Relaxed surfaces of ScN2Ti (P4/nmm)

Miller indices refer to the conventional cell with roughly a = 3.1 Å, c = 8.7 Å. A slab's termination, or an adsorbate's site, needn't be the most stable one. Unless it was free, the lattice is the bulk crystal's, which may come from another functional.

A (001) slab (4 N, 2 Sc and 2 Ti atoms), relaxed in RPBE:
8
Lattice="3.1158 0 0 0 3.1158 0 0 0 21.4105" pbc="T T F"
N 0.779 0.779 7.482
Sc 2.337 2.337 7.508
N 2.337 2.337 9.648
Ti 0.779 0.779 9.657
N 0.779 0.779 11.762
Ti 2.337 2.337 11.754
Sc 0.779 0.779 13.902
N 2.337 2.337 13.929

A (001) slab with H added as an adsorbate (1 H, 16 N, 8 Sc and 8 Ti atoms), relaxed in RPBE with the first 16 atoms held:
33
Lattice="6.2317 0 0 0 6.2317 0 0 0 21.4105" pbc="T T F"
N 0.779 0.779 6.232
N 3.895 0.779 6.232
N 0.779 3.895 6.232
N 3.895 3.895 6.232
Sc 2.337 2.337 6.258
Sc 5.453 2.337 6.258
Sc 2.337 5.453 6.258
Sc 5.453 5.453 6.258
Ti 0.779 0.779 8.407
Ti 3.895 0.779 8.407
N 2.337 2.337 8.398
N 5.453 2.337 8.398
Ti 0.779 3.895 8.407
Ti 3.895 3.895 8.407
N 2.337 5.453 8.398
N 5.453 5.453 8.398
Ti 2.337 2.337 10.381
N 0.789 0.789 10.535
N 3.885 0.789 10.535
Ti 5.453 2.337 10.517
N 0.789 3.885 10.535
N 3.885 3.885 10.535
Ti 2.337 5.453 10.517
Ti 5.453 5.453 10.477
Sc 0.754 0.754 12.668
Sc 3.92 0.754 12.668
N 5.453 2.337 12.683
Sc 0.754 3.92 12.668
Sc 3.92 3.92 12.668
N 2.337 5.453 12.683
N 5.453 5.453 12.765
N 2.337 2.337 13.164
H 2.337 2.337 14.203

A (001) slab with H added as an adsorbate (1 H, 16 N, 8 Sc and 8 Ti atoms), relaxed in RPBE with the first 16 atoms held:
33
Lattice="6.2317 0 0 0 6.2317 0 0 0 21.4105" pbc="T T F"
N 0.779 0.779 6.232
N 3.895 0.779 6.232
N 0.779 3.895 6.232
N 3.895 3.895 6.232
Sc 2.337 2.337 6.258
Sc 5.453 2.337 6.258
Sc 2.337 5.453 6.258
Sc 5.453 5.453 6.258
Ti 0.779 0.779 8.407
Ti 3.895 0.779 8.407
N 2.337 2.337 8.398
N 5.453 2.337 8.398
Ti 0.779 3.895 8.407
Ti 3.895 3.895 8.407
N 2.337 5.453 8.398
N 5.453 5.453 8.398
N 3.895 0.79 10.491
Ti 2.27 2.337 10.519
Ti 5.52 2.337 10.519
N 3.895 3.884 10.491
Ti 2.284 5.453 10.544
Ti 5.506 5.453 10.544
N 0.779 0.778 10.556
N 0.779 3.896 10.556
N 2.4 5.453 12.531
N 5.39 5.453 12.531
Sc 3.895 0.793 12.617
Sc 3.895 3.88 12.617
N 2.32 2.337 12.694
N 5.469 2.337 12.694
Sc 0.779 0.724 12.862
Sc 0.779 3.95 12.862
H 0.779 5.453 14.422

A (001) slab (16 N, 8 Sc and 8 Ti atoms), relaxed in RPBE with the first 16 atoms held:
32
Lattice="6.2317 0 0 0 6.2317 0 0 0 21.4105" pbc="T T F"
N 0.779 0.779 6.232
N 3.895 0.779 6.232
N 0.779 3.895 6.232
N 3.895 3.895 6.232
Sc 2.337 2.337 6.258
Sc 5.453 2.337 6.258
Sc 2.337 5.453 6.258
Sc 5.453 5.453 6.258
Ti 0.779 0.779 8.407
Ti 3.895 0.779 8.407
N 2.337 2.337 8.398
N 5.453 2.337 8.398
Ti 0.779 3.895 8.407
Ti 3.895 3.895 8.407
N 2.337 5.453 8.398
N 5.453 5.453 8.398
N 0.779 0.779 10.515
N 3.895 0.779 10.515
Ti 2.337 2.337 10.504
Ti 5.453 2.337 10.504
N 0.779 3.895 10.515
N 3.895 3.895 10.515
Ti 2.337 5.453 10.504
Ti 5.453 5.453 10.506
Sc 0.779 0.779 12.654
Sc 3.894 0.779 12.654
N 2.337 2.337 12.681
N 5.453 2.337 12.681
Sc 0.779 3.894 12.654
Sc 3.894 3.894 12.654
N 2.337 5.453 12.681
N 5.453 5.453 12.679
